Relaxed point defects in Lu2Ru2O7 (Fd-3m)

Each is one defect in a periodic cell, named by the atoms that it adds and removes. Nearby atoms may have rearranged, and its site needn't be the most stable one. Unless it was free, the lattice is the bulk crystal's, which may come from another functional.

One interstitial N atom (Lu16NO56Ru16, net moment 1.1 μB), relaxed in r2SCAN with the lattice free:
89
Lattice="-10.0614 -0.015 -0.0286 5.0095 5.0649 -10.0377 0.0275 -20.2549 20.0915" pbc="T T T"
O 1.29 4.114 -8.75
O 3.793 3.784 -8.42
Lu 0.024 2.523 -7.518
O 3.76 1.59 -6.31
O 1.251 1.234 -5.903
Lu -2.499 2.496 -5.056
Lu 4.975 0.022 -5.002
Ru 2.514 2.476 -4.997
O 1.179 -1.021 -3.851
O -6.72 1.108 -3.871
O -0.921 1.247 -3.799
O -3.81 1.291 -3.767
O 3.708 -1.39 -3.427
Ru 2.459 -0.18 -2.54
Lu -2.53 0.015 -2.513
O -4.102 -1.38 -1.251
O 1.569 -1.431 -1.307
O -1.262 -1.273 -1.282
N -6.304 0.395 -1.305
O 3.788 -3.407 -1.244
O 1.29 -3.892 -0.864
Lu -5.017 -4.992 -0.012
Ru 2.501 -2.566 0.017
Lu -2.462 -2.54 0.017
Ru -5.031 -0.133 -0.047
Lu 0 0.007 -0.035
O -6.248 -1.367 0.886
O -6.627 -3.83 1.242
O -0.882 -3.814 1.232
O -8.782 -1.658 1.227
O 1.207 -5.919 1.323
O -3.73 -3.799 1.262
O 3.777 -6.311 1.663
Ru -7.545 -5.058 2.525
Lu -2.488 -5.081 2.497
Ru -10.041 -2.552 2.481
O -8.786 -3.807 3.4
O -4.151 -6.35 3.69
O -6.271 -4.146 3.747
O 3.772 -8.528 3.763
O -1.249 -6.353 3.759
O 1.644 -6.341 3.763
O 1.248 -8.871 4.093
Lu -2.528 -7.647 4.978
Ru 2.504 -7.599 5.001
Ru -5.029 -5.11 4.979
O -6.331 -6.341 5.856
O 1.343 -10.983 6.215
O -6.628 -8.882 6.238
O -3.781 -8.904 6.243
O -8.819 -6.727 6.232
O -0.891 -8.919 6.278
O 3.829 -11.408 6.67
Lu 0.128 -12.423 7.483
Ru -7.495 -10.145 7.502
Lu -2.503 -10.127 7.51
Lu -5.064 -7.625 7.465
Ru 0.038 -7.629 7.514
O -8.771 -8.908 8.367
O -1.341 -13.491 8.703
O 3.77 -13.616 8.785
O -4.121 -11.493 8.812
O 1.678 -11.402 8.775
O -1.212 -11.179 8.807
O -6.252 -9.236 8.757
O 1.255 -13.982 9.168
Ru 2.512 -12.703 10.043
Ru -5.015 -10.164 10.025
Lu -2.493 -12.408 10.2
O -6.292 -11.432 10.895
O -3.741 -13.902 11.222
O -8.803 -11.816 11.24
O -6.626 -13.967 11.278
O -0.888 -13.975 11.279
Lu -2.461 -15.175 12.503
Lu -5.048 -12.711 12.536
Ru 0.029 -12.695 12.528
Ru 2.535 -15.234 12.564
O -8.791 -13.97 13.391
O -4.138 -16.479 13.783
O -1.243 -16.46 13.794
O -6.275 -14.301 13.788
O 1.664 -16.469 13.86
Ru -4.999 -15.205 15.025
Lu 0.014 -15.204 15.056
O -6.22 -16.516 15.935
O -8.739 -16.897 16.331
Ru 0.051 -17.78 17.568
O -8.873 -19.215 18.279
